Relaxed surfaces of RbPbBr3 (Pnma)

Miller indices refer to the conventional cell with roughly a = 9.6 Å, b = 4.5 Å, c = 16.5 Å. A slab's termination, or an adsorbate's site, needn't be the most stable one. Unless it was free, the lattice is the bulk crystal's, which may come from another functional.

A (101) slab (24 Br, 8 Pb and 8 Rb atoms), relaxed in r2SCAN+rVV10:
40
Lattice="4.561 0 0 0 18.7523 0 0 0 32.5812" pbc="T T F"
Br 3.421 18.136 7.996
Rb 1.14 1.638 9.058
Br 1.14 5.06 9.099
Br 1.14 14.407 9.44
Pb 3.421 16.369 10.168
Rb 3.421 12.132 10.748
Pb 3.421 5.349 11.027
Br 3.421 8.664 10.969
Br 3.421 2.524 11.498
Br 1.14 17.977 11.474
Br 3.421 14.682 13.022
Pb 1.14 8.635 13.067
Br 1.14 5.528 13.155
Br 1.14 11.534 13.21
Rb 1.14 2.05 14.111
Pb 1.14 16.363 14.163
Br 3.421 18.208 14.925
Br 3.421 8.484 15.052
Rb 3.421 12.31 15.753
Br 3.421 3.917 15.966
Br 1.14 14.835 16.615
Rb 1.14 6.442 16.828
Br 1.14 10.269 17.529
Br 1.14 0.544 17.656
Pb 3.421 2.389 18.418
Rb 3.421 16.703 18.47
Br 3.421 7.219 19.371
Br 3.421 13.225 19.426
Pb 3.421 10.117 19.514
Br 1.14 4.07 19.559
Br 3.421 0.776 21.107
Br 1.14 16.228 21.083
Br 1.14 10.088 21.613
Pb 1.14 13.403 21.555
Rb 1.14 6.621 21.833
Pb 1.14 2.383 22.413
Br 3.421 4.346 23.141
Br 3.421 13.693 23.483
Rb 3.421 17.115 23.523
Br 1.14 0.616 24.585

A (100) slab (24 Br, 8 Pb and 8 Rb atoms), relaxed in r2SCAN+rVV10 with the first 22 atoms held:
40
Lattice="4.561 0 0 0 16.2632 0 0 0 35.0858" pbc="T T F"
Br 3.421 10.048 12.618
Br 1.14 6.215 13.132
Rb 3.421 13.427 13.745
Br 1.14 16.105 14.341
Pb 1.14 9.124 14.451
Br 3.421 3.504 14.605
Br 1.14 11.635 15.813
Pb 3.421 0.993 15.967
Br 3.421 7.974 16.077
Rb 1.14 5.295 16.673
Br 3.421 14.347 17.286
Br 1.14 1.917 17.8
Rb 3.421 10.968 18.413
Br 1.14 8.289 19.009
Pb 1.14 15.27 19.119
Br 3.421 4.628 19.273
Br 1.14 12.76 20.481
Pb 3.421 7.139 20.635
Br 3.421 0.158 20.745
Rb 1.14 2.836 21.341
Br 3.421 10.048 21.953
Br 1.14 6.215 22.468
Br 3.421 13.915 7.898
Rb 3.421 10.875 9.374
Br 1.14 8.264 9.549
Pb 1.14 15.146 9.461
Br 3.421 4.367 10.155
Br 1.14 12.89 11.101
Br 3.421 0.076 11.151
Pb 3.421 6.936 11.193
Rb 1.14 2.718 12.102
Rb 3.421 13.545 22.984
Pb 1.14 9.328 23.893
Br 1.14 16.187 23.935
Br 3.421 3.373 23.985
Br 1.14 11.896 24.931
Br 3.421 8 25.537
Pb 3.421 1.117 25.625
Rb 1.14 5.389 25.712
Br 1.14 2.348 27.188

A (001) slab (12 Br, 4 Pb and 4 Rb atoms), relaxed in r2SCAN+rVV10:
20
Lattice="4.561 0 0 0 9.3357 0 0 0 31.0389" pbc="T T F"
Br 1.14 3.182 8.009
Rb 3.421 5.407 9.017
Br 3.421 8.914 9.395
Pb 1.14 1.499 10.258
Br 1.14 6.113 11.495
Br 3.421 3.03 11.573
Pb 3.421 7.889 12.491
Br 1.14 0.337 13.373
Rb 1.14 3.841 14.268
Br 3.421 6.486 14.965
Br 3.421 1.819 16.074
Rb 1.14 8.509 16.771
Br 1.14 5.005 17.666
Pb 3.421 3.221 18.548
Br 1.14 1.445 19.544
Br 3.421 7.698 19.466
Pb 1.14 6.167 20.781
Br 3.421 4.246 21.644
Rb 3.421 0.739 22.022
Br 1.14 7.85 23.03

A (102) slab (48 Br, 16 Pb and 16 Rb atoms), relaxed in r2SCAN+rVV10 with the first 32 atoms held:
80
Lattice="9.122 0 0 0 24.7611 0 0 0 28.1634" pbc="T T F"
Br 3.421 18.546 12.084
Br 7.982 18.546 12.084
Br 1.14 11.683 12.453
Br 5.701 11.683 12.453
Pb 3.421 13.665 12.654
Pb 7.982 13.665 12.654
Rb 3.421 4.34 12.87
Rb 7.982 4.34 12.87
Br 1.14 7.076 12.878
Br 5.701 7.076 12.878
Br 1.14 21.998 12.986
Br 5.701 21.998 12.986
Br 1.14 15.654 13.161
Br 5.701 15.654 13.161
Br 3.421 0.612 13.594
Br 7.982 0.612 13.594
Rb 3.421 9.475 14.082
Rb 7.982 9.475 14.082
Rb 1.14 18.928 14.794
Rb 5.701 18.928 14.794
Br 1.14 3.03 15.281
Br 5.701 3.03 15.281
Br 3.421 12.749 15.714
Br 7.982 12.749 15.714
Br 3.421 6.406 15.889
Br 7.982 6.406 15.889
Br 3.421 21.327 15.998
Br 7.982 21.327 15.998
Rb 1.14 24.063 16.005
Rb 5.701 24.063 16.005
Pb 1.14 14.738 16.221
Pb 5.701 14.738 16.221
Rb 7.982 2.445 8.508
Rb 1.136 12.031 9.137
Rb 5.705 12.031 9.137
Br 1.128 20.408 9.171
Br 5.713 20.408 9.171
Br 7.982 5.742 9.487
Br 3.421 5.732 9.567
Br 3.421 14.45 9.713
Br 7.982 14.456 9.719
Br 7.982 24.111 9.694
Br 7.982 9.713 9.808
Br 3.421 24.089 9.755
Br 3.421 9.719 9.881
Pb 1.171 7.513 10.143
Pb 5.67 7.513 10.143
Rb 1.146 17.187 10.109
Rb 5.695 17.187 10.109
Br 1.165 2.879 10.785
Br 5.676 2.879 10.785
Pb 3.421 21.281 10.98
Pb 7.982 21.25 11.001
Pb 1.165 0.151 11.73
Pb 5.677 0.151 11.73
Br 3.421 16.659 16.175
Br 7.982 16.68 16.25
Br 1.132 9.858 16.581
Br 5.709 9.858 16.581
Pb 3.421 3.381 17.307
Pb 7.982 3.406 17.303
Pb 1.139 7.109 17.897
Pb 5.702 7.109 17.897
Br 3.421 0.712 18.021
Br 7.982 0.754 18.004
Br 1.283 18.71 18.422
Br 5.559 18.71 18.422
Rb 3.421 11.184 18.717
Rb 7.982 11.257 18.743
Pb 7.982 20.746 18.758
Pb 3.421 20.884 18.767
Br 1.223 13.889 18.959
Br 5.619 13.889 18.959
Br 1.148 4.378 19.134
Br 5.694 4.378 19.134
Br 1.025 22.628 19.187
Br 5.816 22.628 19.187
Br 7.982 8.04 19.646
Br 3.421 7.997 19.659
Rb 3.421 16.467 19.663

A (102) slab (48 Br, 16 Pb and 16 Rb atoms), relaxed in r2SCAN+rVV10:
80
Lattice="9.122 0 0 0 24.7611 0 0 0 28.8752" pbc="T T F"
Rb 7.941 2.462 8.496
Rb 1.148 12.049 9.134
Br 1.117 20.296 9.239
Br 5.716 20.27 9.238
Br 7.824 5.67 9.409
Br 3.601 5.654 9.481
Br 7.991 24.086 9.726
Br 3.352 14.579 9.797
Br 8.04 14.573 9.769
Br 3.415 23.992 9.791
Pb 1.175 7.461 9.884
Pb 5.657 7.663 9.872
Br 3.246 9.581 10.128
Br 8.186 9.576 10.149
Rb 1.133 17.121 10.308
Rb 5.7 17.061 10.252
Br 1.141 2.836 10.835
Br 5.679 2.754 10.873
Pb 3.421 21.127 11.013
Pb 7.974 21.147 11.022
Pb 1.172 0.108 11.695
Pb 5.67 0.053 11.706
Br 5.645 11.658 12.309
Br 7.963 18.585 12.344
Br 3.434 18.52 12.362
Br 1.19 11.727 12.507
Pb 7.92 13.625 12.532
Br 1.148 7.023 12.631
Br 5.701 7.126 12.607
Pb 3.473 13.699 12.601
Rb 3.441 4.364 12.855
Rb 7.954 4.363 12.88
Br 1.15 21.938 12.974
Br 5.684 21.894 13.003
Br 1.061 15.557 13.316
Br 5.778 15.603 13.328
Br 7.984 0.532 13.617
Br 3.422 0.568 13.639
Rb 3.418 9.404 13.918
Rb 7.993 9.413 13.868
Rb 1.143 18.999 14.958
Rb 5.69 18.991 15.008
Br 1.139 3.074 15.236
Br 5.699 3.11 15.258
Br 7.905 12.8 15.547
Br 3.5 12.846 15.559
Br 3.411 6.466 15.901
Br 7.999 6.51 15.872
Rb 1.12 24.039 16.02
Rb 5.729 24.04 15.996
Br 3.413 21.38 16.244
Pb 1.088 14.705 16.275
Pb 5.763 14.779 16.344
Br 7.982 21.277 16.268
Br 3.371 16.676 16.368
Br 5.72 9.818 16.531
Br 1.127 9.884 16.514
Br 8.038 16.746 16.566
Pb 3.389 3.534 17.181
Pb 8.013 3.589 17.169
Pb 1.14 7.276 17.862
Pb 5.709 7.256 17.854
Br 3.42 0.806 18.04
Br 8.004 0.888 18.002
Rb 3.428 11.282 18.567
Rb 7.983 11.343 18.623
Br 1.315 18.823 18.747
Br 5.497 18.828 18.726
Pb 8.026 20.74 19.003
Pb 3.386 20.942 18.991
Br 5.692 4.318 19.149
Br 1.146 4.411 19.084
Br 1.209 13.825 19.078
Br 5.643 13.83 19.106
Br 0.96 22.749 19.394
Br 5.859 22.734 19.466
Br 3.444 8.107 19.636
Br 7.967 8.134 19.638
Rb 3.413 16.355 19.741
Rb 5.742 1.18 20.379
